Relaxed structures from a DFT study of the reaction O-H* + InMe3 → O-InMe2* + CH4 (first ligand exchange) on hydroxylated monoclinic HfO2(001), with 7.6 bridging OH per nm²

They can include metastable forms, forms that only their symmetry keeps from distorting, and reference structures, such as a clean host or a free molecule. Many lattices were held, and may come from another functional. Learned potentials proposed many of the starting structures, and made any amorphous part.

A slab (2 C, 21 H, 32 Hf, 1 In and 72 O atoms), relaxed in r2SCAN+rVV10 with the first 36 atoms held:
128
Lattice="10.179 0 0 0 10.3684 0 0 0 27.5" pbc="T T F"
H 3.292 1.962 6
H 8.381 1.962 6.001
H 3.289 7.146 6
H 8.379 7.145 6
O 3.831 1.323 6.473
O 8.92 1.323 6.473
O 3.829 6.508 6.472
O 8.919 6.507 6.472
H 0.565 0.193 6.641
H 5.654 0.192 6.641
H 0.564 5.377 6.64
H 5.653 5.374 6.643
O 4.339 3.886 6.775
O 9.429 3.885 6.775
O 4.34 9.069 6.774
O 9.429 9.069 6.774
O 1.188 0.791 7.1
O 6.277 0.791 7.099
O 1.187 5.975 7.099
O 6.276 5.973 7.1
Hf 2.993 4.966 7.691
Hf 8.083 4.966 7.691
Hf 2.994 10.15 7.691
Hf 8.083 10.15 7.691
Hf 5.069 2.405 7.925
Hf 10.159 2.406 7.924
Hf 5.069 7.59 7.924
Hf 10.158 7.59 7.924
O 1.733 3.438 8.218
O 6.823 3.437 8.218
O 1.733 8.621 8.218
O 6.823 8.621 8.218
O 3.591 1.225 9.029
O 8.681 1.225 9.029
O 3.591 6.409 9.028
O 8.681 6.409 9.028
O 4.032 3.888 9.309
O 9.122 3.887 9.309
O 4.032 9.072 9.307
O 9.124 9.07 9.304
O 0.816 1.641 9.823
O 5.9 1.651 9.832
O 0.816 6.822 9.824
O 5.899 6.833 9.835
Hf 2.463 2.771 10.196
Hf 7.551 2.775 10.199
Hf 2.461 7.955 10.195
Hf 7.554 7.957 10.196
Hf 9.787 0.217 10.648
Hf 4.696 0.219 10.65
Hf 4.7 5.4 10.656
Hf 9.784 5.402 10.651
O 1.291 4.252 10.949
O 6.389 4.266 10.942
O 1.292 9.437 10.944
O 6.39 9.452 10.93
O 3.127 1.329 11.59
O 8.217 1.327 11.594
O 3.127 6.514 11.602
O 8.218 6.51 11.591
O 3.616 3.839 11.87
O 8.707 3.841 11.873
O 3.618 9.028 11.864
O 8.712 9.02 11.861
O 0.365 0.913 12.511
O 5.442 0.897 12.53
O 0.369 6.101 12.513
O 5.441 6.077 12.537
Hf 2.049 4.951 12.809
Hf 7.148 4.951 12.822
Hf 2.055 10.14 12.81
Hf 7.141 10.13 12.803
Hf 4.279 2.397 13.269
Hf 9.364 2.388 13.266
Hf 4.278 7.591 13.259
Hf 9.373 7.579 13.263
O 0.833 3.534 13.635
O 5.952 3.501 13.615
O 0.856 8.702 13.638
O 5.954 8.674 13.592
O 2.714 1.272 14.152
O 7.782 1.278 14.16
O 2.694 6.47 14.185
O 7.825 6.462 14.156
O 3.157 3.945 14.425
O 8.265 3.943 14.448
O 3.167 9.13 14.429
O 8.257 9.127 14.411
O 10.083 1.715 15.215
O 4.984 6.953 15.236
O 4.986 1.779 15.274
O 10.113 6.924 15.257
Hf 6.766 2.767 15.536
Hf 6.773 7.925 15.509
Hf 1.671 7.966 15.521
Hf 1.597 2.83 15.552
Hf 3.784 5.389 15.737
Hf 8.82 0.202 15.77
Hf 3.713 0.253 15.776
Hf 8.882 5.358 15.822
O 5.58 4.43 16.282
O 0.482 9.595 16.312
O 5.542 9.574 16.288
O 0.426 4.302 16.401
H 6.222 5.096 16.647
O 2.362 1.34 16.706
O 7.491 1.293 16.709
O 7.402 6.407 16.656
H 1.095 10.23 16.744
O 2.465 6.484 16.776
H 6.163 10.17 16.755
O 7.992 8.998 16.946
O 7.967 3.838 17.021
O 2.957 3.886 16.988
O 2.895 9.051 16.981
H 8.516 3.156 17.422
H 3.497 8.42 17.39
H 3.47 3.219 17.455
H 8.481 8.412 17.536
H 0.041 7.828 18.119
In 1.222 5.321 18.188
H 8.878 6.652 18.356
C 9.918 6.891 18.597
H 1.925 3.119 19.617
H 9.972 7.035 19.68
C 2.048 4.185 19.821
H 3.117 4.395 19.909
H 1.561 4.429 20.767

A slab (2 C, 21 H, 32 Hf, 1 In and 72 O atoms), relaxed in r2SCAN+rVV10 with the first 36 atoms held:
128
Lattice="10.179 0 0 0 10.3684 0 0 0 27.5" pbc="T T F"
H 3.292 1.962 6
H 8.381 1.962 6.001
H 3.289 7.146 6
H 8.379 7.145 6
O 3.831 1.323 6.473
O 8.92 1.323 6.473
O 3.829 6.508 6.472
O 8.919 6.507 6.472
H 0.565 0.193 6.641
H 5.654 0.192 6.641
H 0.564 5.377 6.64
H 5.653 5.374 6.643
O 4.339 3.886 6.775
O 9.429 3.885 6.775
O 4.34 9.069 6.774
O 9.429 9.069 6.774
O 1.188 0.791 7.1
O 6.277 0.791 7.099
O 1.187 5.975 7.099
O 6.276 5.973 7.1
Hf 2.993 4.966 7.691
Hf 8.083 4.966 7.691
Hf 2.994 10.15 7.691
Hf 8.083 10.15 7.691
Hf 5.069 2.405 7.925
Hf 10.159 2.406 7.924
Hf 5.069 7.59 7.924
Hf 10.158 7.59 7.924
O 1.733 3.438 8.218
O 6.823 3.437 8.218
O 1.733 8.621 8.218
O 6.823 8.621 8.218
O 3.591 1.225 9.029
O 8.681 1.225 9.029
O 3.591 6.409 9.028
O 8.681 6.409 9.028
O 4.033 3.887 9.306
O 9.125 3.888 9.3
O 4.034 9.072 9.306
O 9.121 9.071 9.309
O 0.809 1.647 9.836
O 5.903 1.644 9.829
O 0.812 6.832 9.831
O 5.901 6.831 9.831
Hf 2.463 2.771 10.196
Hf 7.555 2.772 10.193
Hf 2.465 7.956 10.196
Hf 7.552 7.957 10.198
Hf 9.788 5.399 10.648
Hf 4.697 0.218 10.652
Hf 9.785 0.213 10.655
Hf 4.693 5.402 10.651
O 1.301 4.266 10.933
O 6.384 4.262 10.933
O 1.299 9.447 10.936
O 6.386 9.446 10.943
O 3.127 1.326 11.595
O 8.214 1.325 11.601
O 3.123 6.511 11.596
O 8.216 6.508 11.596
O 8.711 3.832 11.841
O 3.619 3.837 11.865
O 3.622 9.021 11.864
O 8.705 9.016 11.874
O 0.353 0.889 12.531
O 5.45 0.907 12.526
O 0.35 6.076 12.531
O 5.445 6.091 12.523
Hf 2.051 4.948 12.808
Hf 7.151 4.964 12.79
Hf 2.054 10.131 12.808
Hf 7.141 10.132 12.813
Hf 4.278 2.399 13.268
Hf 9.37 2.399 13.255
Hf 4.282 7.586 13.269
Hf 9.37 7.571 13.283
O 0.867 3.483 13.595
O 5.941 3.526 13.613
O 0.858 8.683 13.609
O 5.947 8.694 13.621
O 2.705 1.282 14.159
O 7.79 1.283 14.185
O 2.7 6.469 14.163
O 7.777 6.464 14.175
O 3.161 3.949 14.424
O 8.272 3.957 14.363
O 3.166 9.135 14.42
O 8.262 9.137 14.436
O 4.999 1.763 15.253
O 10.074 1.76 15.257
O 4.983 6.953 15.267
O 10.065 6.959 15.268
Hf 1.664 2.767 15.527
Hf 6.772 2.816 15.479
Hf 1.659 7.947 15.524
Hf 6.761 7.943 15.541
Hf 3.744 0.219 15.771
Hf 8.841 0.207 15.775
Hf 3.721 5.406 15.778
Hf 8.803 5.355 15.801
O 0.494 4.43 16.282
O 5.528 4.412 16.306
O 0.481 9.608 16.304
O 5.565 9.584 16.328
O 2.384 1.288 16.697
O 7.438 1.269 16.747
H 6.177 5.017 16.725
H 1.11 5.072 16.703
O 2.367 6.479 16.712
O 7.484 6.506 16.73
H 1.111 10.24 16.719
H 6.184 10.211 16.76
O 7.973 3.821 16.864
O 2.902 3.844 16.981
O 2.909 9.033 16.971
O 8.018 9.056 17.004
H 3.448 3.195 17.435
H 3.443 8.382 17.434
H 8.555 8.374 17.418
In 7.971 2.48 18.544
H 0.492 2.74 18.592
H 0.118 1.009 18.664
H 5.493 3.497 18.841
C 10.005 1.996 19.034
H 5.466 1.794 19.356
C 6.02 2.735 19.419
H 10.146 1.995 20.116
H 6.054 3.045 20.464

A slab (2 C, 21 H, 32 Hf, 1 In and 72 O atoms), relaxed in r2SCAN+rVV10 with the first 36 atoms held:
128
Lattice="10.179 0 0 0 10.3684 0 0 0 27.5" pbc="T T F"
H 3.292 1.962 6
H 8.381 1.962 6.001
H 3.289 7.146 6
H 8.379 7.145 6
O 3.831 1.323 6.473
O 8.92 1.324 6.473
O 3.829 6.508 6.472
O 8.919 6.507 6.472
H 0.565 0.193 6.641
H 5.654 0.192 6.641
H 0.564 5.377 6.64
H 5.653 5.374 6.643
O 4.339 3.886 6.775
O 9.429 3.885 6.775
O 4.34 9.07 6.774
O 9.429 9.07 6.774
O 1.188 0.791 7.1
O 6.277 0.791 7.099
O 1.187 5.975 7.099
O 6.276 5.973 7.1
Hf 2.993 4.966 7.691
Hf 8.083 4.966 7.691
Hf 2.994 10.15 7.691
Hf 8.083 10.15 7.691
Hf 5.069 2.406 7.925
Hf 10.158 2.406 7.924
Hf 5.069 7.59 7.924
Hf 10.158 7.59 7.924
O 1.733 3.438 8.218
O 6.823 3.437 8.218
O 1.733 8.621 8.218
O 6.823 8.621 8.218
O 3.591 1.225 9.029
O 8.681 1.225 9.029
O 3.592 6.409 9.028
O 8.681 6.409 9.028
O 4.033 3.887 9.309
O 9.122 3.888 9.309
O 4.035 9.07 9.304
O 9.121 9.072 9.307
O 5.905 1.641 9.823
O 0.81 1.651 9.832
O 0.81 6.833 9.834
O 5.906 6.823 9.825
Hf 2.461 2.775 10.199
Hf 7.552 2.771 10.196
Hf 2.465 7.956 10.195
Hf 7.551 7.955 10.195
Hf 4.697 0.217 10.648
Hf 9.786 0.219 10.65
Hf 4.695 5.402 10.651
Hf 9.789 5.4 10.656
O 1.3 4.266 10.942
O 6.38 4.252 10.949
O 6.381 9.437 10.943
O 1.301 9.453 10.93
O 3.128 1.327 11.595
O 8.216 1.329 11.59
O 3.129 6.51 11.591
O 8.216 6.514 11.602
O 3.617 3.841 11.873
O 8.706 3.839 11.871
O 3.622 9.02 11.861
O 8.707 9.028 11.864
O 0.352 0.897 12.53
O 5.454 0.913 12.512
O 0.351 6.077 12.537
O 5.458 6.1 12.513
Hf 2.059 4.951 12.821
Hf 7.139 4.951 12.809
Hf 2.051 10.13 12.803
Hf 7.144 10.139 12.81
Hf 4.274 2.388 13.265
Hf 9.368 2.397 13.269
Hf 4.283 7.579 13.263
Hf 9.367 7.591 13.259
O 0.862 3.502 13.614
O 5.924 3.532 13.633
O 0.864 8.675 13.593
O 5.946 8.701 13.638
O 2.692 1.278 14.16
O 7.803 1.272 14.152
O 2.735 6.462 14.156
O 7.783 6.469 14.186
O 3.174 3.943 14.447
O 8.246 3.944 14.426
O 3.167 9.127 14.411
O 8.257 9.129 14.43
O 4.995 1.713 15.213
O 10.073 6.953 15.236
O 10.076 1.777 15.273
O 5.023 6.924 15.256
Hf 1.676 2.767 15.535
Hf 1.683 7.925 15.509
Hf 6.76 7.965 15.521
Hf 6.686 2.83 15.552
Hf 8.872 5.389 15.738
Hf 3.73 0.203 15.769
Hf 8.802 0.253 15.776
Hf 3.791 5.359 15.82
O 0.49 4.429 16.282
O 0.451 9.573 16.288
O 5.571 9.595 16.31
O 5.515 4.304 16.395
H 1.131 5.095 16.649
O 2.401 1.294 16.708
O 7.453 1.341 16.706
O 2.313 6.408 16.657
H 6.184 10.228 16.745
O 7.553 6.483 16.777
H 1.073 10.167 16.757
O 2.902 8.998 16.945
O 2.877 3.84 17.022
O 8.045 3.888 16.992
O 7.983 9.051 16.981
H 3.425 3.157 17.42
H 8.584 8.421 17.391
H 8.557 3.217 17.454
H 3.392 8.413 17.536
H 5.131 7.833 18.103
In 6.304 5.316 18.184
H 3.793 6.66 18.37
C 4.836 6.901 18.594
H 6.952 3.083 19.588
H 4.905 7.057 19.675
C 7.079 4.144 19.818
H 8.146 4.344 19.941
H 6.566 4.375 20.752

A slab (2 C, 21 H, 32 Hf, 1 In and 72 O atoms), relaxed in r2SCAN+rVV10 with the first 36 atoms held:
128
Lattice="10.179 0 0 0 10.3684 0 0 0 27.5" pbc="T T F"
H 3.292 1.962 6
H 8.381 1.962 6.001
H 3.289 7.146 6
H 8.379 7.145 6
O 3.831 1.323 6.473
O 8.92 1.323 6.473
O 3.829 6.508 6.472
O 8.919 6.507 6.472
H 0.565 0.193 6.641
H 5.654 0.192 6.641
H 0.564 5.377 6.64
H 5.653 5.374 6.643
O 4.339 3.886 6.775
O 9.429 3.885 6.775
O 4.34 9.069 6.774
O 9.429 9.069 6.774
O 1.188 0.791 7.1
O 6.277 0.791 7.099
O 1.187 5.975 7.099
O 6.276 5.973 7.1
Hf 2.993 4.966 7.691
Hf 8.083 4.966 7.691
Hf 2.994 10.15 7.691
Hf 8.083 10.15 7.691
Hf 5.069 2.405 7.925
Hf 10.159 2.406 7.924
Hf 5.069 7.59 7.924
Hf 10.158 7.59 7.924
O 1.733 3.438 8.218
O 6.823 3.437 8.218
O 1.733 8.621 8.218
O 6.823 8.621 8.218
O 3.591 1.225 9.029
O 8.681 1.225 9.029
O 3.591 6.409 9.028
O 8.681 6.409 9.028
O 4.033 3.888 9.309
O 9.122 3.887 9.309
O 4.032 9.072 9.307
O 9.124 9.07 9.304
O 0.816 1.64 9.823
O 5.9 1.651 9.832
O 0.816 6.822 9.824
O 5.899 6.833 9.835
Hf 2.463 2.771 10.196
Hf 7.551 2.775 10.199
Hf 2.461 7.955 10.195
Hf 7.554 7.957 10.196
Hf 9.787 0.217 10.648
Hf 4.696 0.219 10.65
Hf 4.7 5.4 10.656
Hf 9.784 5.402 10.651
O 1.291 4.252 10.95
O 6.39 4.266 10.942
O 1.292 9.437 10.944
O 6.39 9.453 10.93
O 3.127 1.329 11.59
O 8.217 1.326 11.594
O 3.127 6.514 11.602
O 8.218 6.51 11.592
O 3.616 3.839 11.87
O 8.707 3.84 11.874
O 3.618 9.028 11.864
O 8.711 9.02 11.861
O 0.366 0.913 12.511
O 5.442 0.897 12.53
O 0.369 6.1 12.513
O 5.441 6.077 12.537
Hf 2.049 4.951 12.809
Hf 7.149 4.951 12.822
Hf 2.055 10.139 12.81
Hf 7.141 10.13 12.803
Hf 4.279 2.397 13.269
Hf 9.364 2.388 13.266
Hf 4.278 7.591 13.26
Hf 9.373 7.578 13.263
O 0.833 3.534 13.635
O 5.953 3.501 13.614
O 0.856 8.702 13.639
O 5.955 8.673 13.592
O 2.713 1.272 14.152
O 7.782 1.278 14.161
O 2.694 6.47 14.186
O 7.825 6.463 14.156
O 3.157 3.944 14.425
O 8.265 3.943 14.449
O 3.167 9.129 14.43
O 8.258 9.127 14.412
O 10.084 1.712 15.215
O 4.984 6.953 15.236
O 4.986 1.778 15.274
O 10.114 6.922 15.257
Hf 6.766 2.766 15.536
Hf 6.773 7.925 15.509
Hf 1.671 7.964 15.521
Hf 1.598 2.828 15.552
Hf 3.784 5.389 15.737
Hf 8.82 0.202 15.771
Hf 3.714 0.252 15.776
Hf 8.883 5.357 15.823
O 5.58 4.43 16.282
O 0.481 9.592 16.314
O 5.543 9.574 16.287
O 0.426 4.298 16.401
H 6.222 5.095 16.647
O 2.365 1.34 16.707
O 7.49 1.292 16.708
O 7.403 6.405 16.656
H 1.094 10.224 16.749
O 2.465 6.483 16.777
H 6.164 10.17 16.755
O 7.992 8.997 16.947
O 7.967 3.837 17.022
O 2.957 3.887 16.989
O 2.895 9.05 16.981
H 8.514 3.155 17.424
H 3.493 8.419 17.394
H 3.472 3.221 17.455
H 8.483 8.409 17.533
H 0.042 7.819 18.123
In 1.224 5.312 18.189
H 8.88 6.642 18.358
C 9.92 6.881 18.599
H 1.989 3.112 19.595
H 9.971 7.026 19.682
C 2.054 4.179 19.824
H 3.108 4.441 19.947
H 1.53 4.38 20.759
